Relaxed structures: In3Au on amorphous HfO2

The learned potential PET-MAD made the oxide and the electrode by melting and quenching. DFT then relaxed the atoms toward forces of 0.1 eV/Å.

A periodic stack of oxide and electrode (Au13Hf42In38O84), relaxed in r2SCAN:
177
Lattice="10.5 0 0 0 10.5 0 0 0 27.0901" pbc="T T T"
O 7.116 0.924 0.03
O 3.68 3.829 -0.003
O 9.83 0.169 0.228
Hf 2.982 1.871 0.304
O 1.732 5.863 0.463
O 8.684 3.399 0.554
Hf 6.019 7.001 0.576
Hf 5.545 10.318 0.65
Hf 6.722 2.841 0.654
O 1.53 8.469 0.944
O 4.412 8.597 0.907
O 4.218 6.188 1.054
O 7.054 8.815 1.104
O 9.863 5.467 1.277
O 4.891 1.792 1.361
O 9.617 8.251 1.408
O 2.363 0.475 1.706
Hf 0.13 3.599 1.664
Hf 0.309 10.007 1.835
O 7.422 6.26 1.897
O 2.19 3.068 1.976
Hf 3.794 4.489 2.091
Hf 0.61 6.871 2.057
O 5.756 4.051 2.2
O 0.026 1.66 2.414
O 7.34 2.167 2.588
O 5.549 10.326 2.69
Hf 8.029 8.169 2.892
O 8.953 10.119 2.902
O 0.986 5.032 3.177
O 2.414 7.56 3.183
Hf 4.092 8.946 3.23
Hf 7.359 4.645 3.414
O 5.743 7.847 3.44
Hf 2.186 1.52 3.516
Hf 5.599 1.708 3.572
O 9.2 3.664 3.659
O 9.732 7.232 3.691
Hf 8.905 1.422 3.768
O 3.842 2.842 3.77
O 3.809 5.41 3.823
O 1.135 10.156 3.87
O 3.821 0.356 4.35
O 7.452 6.2 4.596
O 6.15 3.682 4.709
O 1.004 2.401 4.835
O 7.09 1.02 4.877
O 7.825 8.675 4.896
Hf 0.458 4.273 4.959
Hf 2.724 6.739 5.031
O 3.914 8.347 5.196
O 9.546 0.611 5.518
Hf 4.271 4.063 5.47
Hf 5.966 7.521 5.53
Hf 9.196 7.167 5.733
O 0.977 7.681 5.671
O 2.226 4.823 5.767
Hf 0.669 9.725 5.8
O 4.687 6.004 6.093
O 9.713 5.266 6.153
O 4.292 2.206 6.336
O 5.845 9.495 6.284
Hf 7.842 10.225 6.335
Hf 4.155 0.253 6.456
O 9.511 8.935 6.784
O 2.252 10.344 6.758
O 7.44 7.063 6.994
In 7.578 4.66 7.449
Au 8.535 1.299 8.723
Au 5.966 0.518 8.756
In 6.964 8.113 9.077
In 2.407 4.642 9.342
In 4.434 6.936 9.944
In 0.19 2.512 9.978
Au 8.207 3.852 10.04
In 9.487 9.535 9.956
In 3.896 9.941 10.139
In 10.025 5.92 10.304
In 5.747 2.707 10.494
In 2.769 1.95 11.354
In 6.515 5.456 11.525
In 1.348 9.669 11.575
In 2.075 6.814 11.669
Au 3.915 4.577 11.777
In 8.098 7.834 12.089
In 7.933 0.416 12.171
In 5.327 8.678 12.54
Au 5.202 1.013 12.567
Au 0.055 1.375 12.71
In 9.017 3.614 12.748
Au 10.209 6.281 13.144
In 1.501 4.033 13.152
In 5.207 3.475 14.001
Au 1.826 8.121 14.109
In 3.98 6.356 14.34
In 9.936 9.266 14.254
In 3.477 10.289 14.339
In 7.776 5.647 14.51
In 6.574 0.89 14.942
In 1.717 1.766 15.186
In 9.392 1.562 15.443
Au 2.877 4.187 15.681
In 0.821 6.008 15.726
In 6.069 7.787 15.656
Au 7.417 3.39 16.035
Au 8.136 9.52 16.335
Au 5.005 10.106 16.733
In 2.599 8.451 16.849
In 4.823 2.762 16.985
In 8.906 7.086 17.217
In 9.653 4.23 17.436
In 3.677 5.873 17.746
In 6.571 5.273 17.849
In 0.068 9.771 17.805
In 2.896 0.778 17.965
Au 0.523 2.05 18.001
In 7.479 1.178 18.104
In 5.441 8.406 19.034
O 2.929 0.902 20.202
O 7.335 4.654 20.188
O 10.416 6.37 20.198
O 7.625 8.039 20.616
Hf 1.403 2.188 20.726
Hf 8.457 6.264 20.724
O 5.586 10.042 20.989
O 1.861 4.092 21.071
O 10.178 1.852 21.463
O 4.799 2.884 21.623
Hf 4.232 0.788 21.711
Hf 1.045 5.929 21.775
Hf 6.481 4.07 21.914
Hf 7.053 9.201 22.119
O 9.105 9.865 22.192
O 3.118 6.02 22.316
O 9.588 5.844 22.439
O 7.053 5.94 22.361
O 2.473 1.938 22.55
O 8.042 3.182 22.728
O 3.17 9.619 22.699
Hf 3.236 3.896 22.759
Hf 9.021 1.265 22.942
O 1.183 7.694 22.92
O 7.033 0.645 23.011
O 5.425 8.01 23.156
O 5.153 4.626 23.534
Hf 3.362 7.711 23.456
O 1.101 4.651 23.57
Hf 10.154 8.81 23.642
O 8.098 8.157 23.678
O 4.635 0.947 23.787
Hf 9.425 4.437 23.84
O 0.57 0.111 24.039
Hf 6.759 6.823 24.233
O 9.928 2.562 24.35
Hf 2.91 0.166 24.477
O 3.139 3.565 24.755
O 7.784 5.086 24.813
O 8.601 0.4 25.008
Hf 6.33 0.827 24.96
O 2.736 6.334 25.184
O 3.058 8.808 25.231
Hf 4.965 4.438 25.539
O 9.969 8.493 25.547
O 10.152 5.157 25.637
Hf 10.444 1.252 25.746
O 6.088 2.756 25.672
Hf 1.65 4.727 25.687
O 5.261 6.573 25.682
O 6.393 9.474 25.766
O 1.862 0.856 26.057
O 4.311 0.639 26.257
O 7.717 7.198 26.325
Hf 8.417 9.253 26.529
Hf 8.521 5.376 26.848
O 0.878 2.994 26.867
O 6.482 4.845 27.034
Hf 2.919 7.487 26.957

A periodic stack of oxide and electrode (Au13Hf42In38O84), relaxed in r2SCAN:
177
Lattice="10.5 0 0 0 10.5 0 0 0 27.1097" pbc="T T T"
O 5.437 3.796 0.078
O 0.539 9.083 0.203
Hf 1.044 0.531 0.252
O 9.268 0.521 0.595
Hf 4.734 5.75 0.634
O 9.202 7.405 0.582
O 7.26 9.205 0.637
O 2.966 7.446 0.664
Hf 7.797 3.806 0.804
O 6.977 5.617 0.819
Hf 3.766 2.898 1.121
O 5.441 1.398 1.212
Hf 0.84 7.329 1.153
Hf 7.422 7.474 1.621
O 2.449 10.094 1.632
O 1.805 3.567 1.664
O 9.646 3.382 1.76
O 5.378 7.375 1.815
Hf 4.071 8.961 1.9
O 0.682 1.101 2.199
O 4.243 4.682 2.24
Hf 9.186 1.372 2.52
O 0.077 5.908 2.459
O 7.421 2.8 2.6
O 0.477 8.336 2.925
O 3.947 2.308 3.064
O 7.6 0.314 3.217
Hf 5.854 1.48 3.238
O 8.317 8.2 3.193
Hf 0.548 4.056 3.295
O 4.89 10.132 3.279
Hf 1.323 10.061 3.391
O 7.208 5.653 3.658
O 3.061 8.448 3.739
O 2.155 5.36 4.012
O 10.008 0.107 4.24
O 9.595 2.595 4.221
Hf 3.755 4.085 4.212
Hf 9.813 6.986 4.199
O 1.888 2.994 4.572
O 5.862 3.142 4.588
Hf 7.917 3.898 4.609
O 9.675 5.011 4.66
Hf 7.645 9.434 4.803
O 2.447 0.246 4.922
O 4.478 5.891 5.053
Hf 2.685 7.044 5.071
Hf 6.455 6.487 5.244
O 5.899 8.483 5.214
O 6.03 0.6 5.257
Hf 4.293 9.794 5.353
O 0.775 7.376 5.451
O 8.296 7.534 5.536
Hf 9.521 1.313 5.897
Hf 2.417 1.868 6.12
O 7.865 2.47 6.159
O 3.934 3.275 6.213
O 7.097 4.956 6.28
O 8.482 10.244 6.369
Hf 5.704 2.192 6.479
O 3.437 8.326 6.467
O 4.102 0.815 6.784
O 0.648 1.677 6.965
In 9.997 7.066 8.14
In 8.008 4.874 8.432
In 2.251 8.008 8.528
In 6.612 0.354 8.956
Au 9.018 9.47 9.054
In 0.908 0.337 9.384
In 6.048 3.156 9.969
In 0.771 5.065 10.117
In 5.383 8.429 10.188
In 3.633 6.012 10.399
Au 6.352 5.771 10.666
Au 2.793 9.35 10.91
Au 0.565 2.536 11.045
In 8.368 7.555 10.996
In 8.858 0.801 11.198
In 4.181 1.066 11.68
In 0.865 7.582 11.871
In 3.126 3.679 12.259
Au 6.746 1.918 12.455
In 1.065 0.184 12.73
In 6.535 9.49 12.658
In 7.623 4.475 12.842
Au 9.268 9.149 13.114
In 5.032 6.104 13.269
In 0.109 3.747 13.568
In 3.734 8.589 13.628
In 9.308 6.446 14.258
Au 4.926 0.442 14.417
In 8.699 1.277 14.433
In 1.674 6.445 14.517
In 2.537 1.62 14.73
In 5.679 3.069 15.024
Au 3.223 4.286 14.986
Au 6.796 5.73 15.418
In 7.225 8.589 15.422
In 10.359 9.073 15.752
Au 0.2 2.419 16.063
In 4.295 6.418 16.441
Au 2.392 8.421 16.358
Au 6.855 0.736 16.506
In 9.03 4.419 16.787
In 4.617 9.72 17.01
Au 8.879 7.137 17.244
In 2.111 3.884 17.438
In 1.652 0.41 17.463
In 0.957 6.578 17.898
In 9.157 1.056 18.034
In 6.783 3.134 17.993
In 4.19 2.005 18.336
In 6.608 6.127 18.432
In 7.478 9.165 18.626
O 1.54 10.462 20.104
O 1.397 6.906 20.231
O 3.792 4.891 20.304
O 4.222 1.517 20.586
Hf 1.946 4.978 20.617
O 9.382 8.251 20.722
Hf 0.867 8.731 20.976
O 1.499 2.971 21.122
Hf 5.317 5.592 21.331
O 4.848 7.567 21.33
Hf 2.455 1.149 21.445
O 7.872 1.248 21.432
O 6.263 3.656 21.566
Hf 8.259 9.778 21.699
O 9.708 4.626 21.798
Hf 5.95 1.606 21.872
O 6.156 10.018 21.895
O 7.212 5.901 22.209
Hf 9.224 6.71 22.154
O 2.399 9.422 22.314
Hf 4.482 9.111 22.431
O 10.215 9.977 22.499
O 2.048 5.052 22.636
O 0.473 7.538 22.687
Hf 7.875 3.989 22.882
O 4.125 0.794 22.968
Hf 0.663 3.519 23.033
O 7.868 8.145 22.963
O 4.685 5.739 23.251
O 1.69 1.745 23.375
O 6.782 2.299 23.668
O 9.394 2.795 23.817
O 9.091 5.688 23.936
Hf 0.822 9.068 24.046
Hf 6.476 6.85 24.093
O 5.05 8.463 24.209
O 3.962 3.347 24.52
Hf 3.061 5.327 24.52
O 6.826 4.754 24.556
Hf 3.196 1.384 24.742
O 2.322 7.262 24.696
O 1.326 4.155 24.861
O 10.019 8.015 25.132
Hf 5.809 3.148 25.233
O 2.52 9.928 25.172
O 10.383 0.04 25.326
Hf 9.094 1.645 25.444
O 5.095 1.183 25.485
O 7.794 10.493 25.467
O 7.522 7.334 25.699
Hf 9.233 6.213 25.818
O 4.724 6.451 25.771
Hf 3.655 8.25 25.792
O 0.213 2.233 26.477
O 7.41 2.299 26.536
O 9.164 4.317 26.517
Hf 9.039 9.21 26.516
Hf 6.251 0.282 26.849
O 2.711 1.757 26.808
O 3.047 4.666 26.797
O 0.616 6.008 26.756
Hf 0.986 4.04 26.941
O 4.696 9.464 27.099

A periodic stack of oxide and electrode (Au13Hf42In38O84), relaxed in r2SCAN:
177
Lattice="10.5 0 0 0 10.5 0 0 0 27.2875" pbc="T T T"
Hf 5.759 1.458 0.047
Hf 8.407 9.247 0.124
Hf 8.432 4.36 0.186
Hf 5.756 6.527 0.409
O 2.047 0.11 0.47
O 9.86 7.845 0.54
O 4.547 10.466 0.798
O 7.291 0.469 1.049
O 6.87 8.303 1
O 2.024 5.328 1.074
O 10.135 4.984 1.222
O 1.868 7.867 1.19
O 7.35 5.647 1.409
O 4.387 7.914 1.487
O 0.213 2.097 1.623
O 2.762 2.901 1.555
O 4.536 5.344 1.654
O 5.256 2.366 1.764
O 9.578 10.032 1.774
O 8.169 3.199 1.875
Hf 2.963 0.8 2.274
Hf 8.773 1.319 2.422
Hf 0.932 3.922 2.373
Hf 5.967 9.595 2.371
Hf 3.093 6.658 2.466
Hf 0.174 8.416 2.511
O 1.615 9.94 2.943
Hf 4.604 3.737 3.01
Hf 8.143 5.28 3.3
O 9.126 7.082 3.295
O 1.234 6.734 3.417
O 4.307 10.267 3.359
O 7.306 0.305 3.478
O 2.675 4.6 3.52
O 9.805 4.049 3.837
O 6.1 4.862 3.808
O 6.096 8.427 3.91
O 2.251 1.751 3.971
O 9.598 1.229 4.326
O 3.651 7.152 4.355
O 10.293 9.087 4.473
O 4.675 2.742 4.778
Hf 1.211 0.056 4.867
Hf 1.953 6.011 5.236
O 7.83 6.007 5.233
Hf 4.627 8.996 5.206
Hf 7.776 0.205 5.399
Hf 9.25 7.509 5.358
Hf 9.957 2.905 5.644
O 2.721 9.634 5.637
Hf 2.79 2.961 5.695
O 1.114 4.189 5.675
Hf 5.623 5.723 5.717
O 5.821 0.193 5.812
O 7.892 2.111 6.046
O 3.619 5.003 5.961
O 0.417 6.862 6.149
O 0.953 1.685 6.165
O 8.296 8.99 6.296
O 5.371 7.582 6.475
Hf 5.747 2.303 6.622
O 6.106 4.229 6.845
O 3.812 2.254 7.194
In 7 8.582 8.33
In 9.589 3.93 8.563
Au 6.61 0.744 8.896
In 3.893 1.143 9.59
In 2.619 4.533 9.636
In 7.756 6.076 9.719
In 1.494 9.464 9.699
In 0.4 6.709 9.781
In 6.645 3.181 10.115
In 9.254 0.486 10.153
Au 5.112 5.351 10.655
In 1.54 2.201 11.048
Au 9.331 3.075 11.143
In 3.227 7.352 11.265
In 6.708 10.264 11.595
In 6.185 7.537 11.936
In 0.733 4.878 12.211
Au 0.815 10.345 12.242
Au 5.192 1.863 12.315
In 9.115 8.618 12.425
Au 8.402 5.917 12.471
In 3.761 4.217 12.736
In 3.537 10.132 12.82
Au 1.048 7.557 12.993
In 7.319 3.457 13.062
In 9.786 1.697 13.728
Au 5.431 8.708 14.424
In 3.178 7.176 14.633
In 7.759 10.174 14.631
In 9.909 5.782 14.79
In 6.593 6.142 14.804
Au 1.655 0.873 15.018
In 4.328 2.1 14.971
In 1.539 3.626 14.955
In 0.47 8.947 15.399
Au 4.244 4.862 15.479
In 7.883 3.098 15.81
Au 8.621 7.738 16.301
In 3.68 10.061 16.362
Au 6.236 1.022 16.679
Au 2.347 7.847 17.201
In 6.214 8.792 17.212
In 10.21 3.866 17.536
In 2.427 4.956 17.62
In 8.763 10.225 17.551
In 0.837 1.124 17.706
In 5.407 3.595 17.719
In 7.659 5.585 17.838
In 0.003 6.751 18.075
In 4.711 6.602 18.224
In 7.913 2.178 19.058
O 1.869 0.462 19.881
O 0.232 7.624 20.288
O 3.155 8.543 20.808
Hf 1.303 9.247 20.846
O 3.614 3.225 20.922
O 4.763 0.297 21.001
O 6.877 8.31 21.141
O 7.526 0.681 21.166
Hf 3.108 1.342 21.195
O 8.771 5.523 21.24
O 10.06 2.506 21.549
O 5.061 6.41 21.491
O 6.885 3.254 21.581
O 10.067 10.14 21.593
Hf 4.859 8.766 21.663
Hf 3.691 4.941 21.892
O 1.861 5.555 21.941
Hf 0.112 6.525 21.979
Hf 7.035 6.486 21.963
Hf 8.199 9.629 22.143
Hf 8.683 3.766 22.235
Hf 6.069 1.537 22.265
O 1.949 0.161 22.524
O 1.079 8.129 22.83
Hf 0.055 1.194 22.919
O 8.843 7.547 22.891
O 4.104 1.627 23.11
O 6.262 10.025 23.098
O 10.063 5.185 23.531
O 4.034 8.595 23.487
O 4.444 4.464 23.648
O 7.381 5.015 23.601
O 1.508 2.688 23.695
O 8.845 0.272 23.756
O 6.447 7.348 23.77
O 9.356 2.718 23.971
O 6.635 2.344 24.088
Hf 2.171 9.091 24.194
Hf 2.998 1.579 24.748
Hf 8.323 6.571 24.711
Hf 5.815 8.988 24.84
Hf 0.395 3.937 24.907
O 1.199 0.365 24.971
Hf 5.888 4.149 24.951
Hf 8.197 1.565 25.242
O 3.683 10.178 25.411
O 7.87 8.307 25.656
O 6.613 0.188 25.845
O 1.782 5.125 25.873
O 1.869 8.021 25.894
O 4.396 2.524 26.029
O 9.694 5.69 26.029
O 7.101 5.567 26.13
O 1.832 2.632 26.246
O 4.895 7.933 26.313
O 9.727 2.941 26.38
O 4.708 5.09 26.436
O 9.354 0.347 26.479
O 7.08 2.929 26.545
Hf 0.562 1.236 27.043
Hf 3.123 4.072 27.096
Hf 0.784 6.509 27.137
Hf 3.307 8.957 27.235
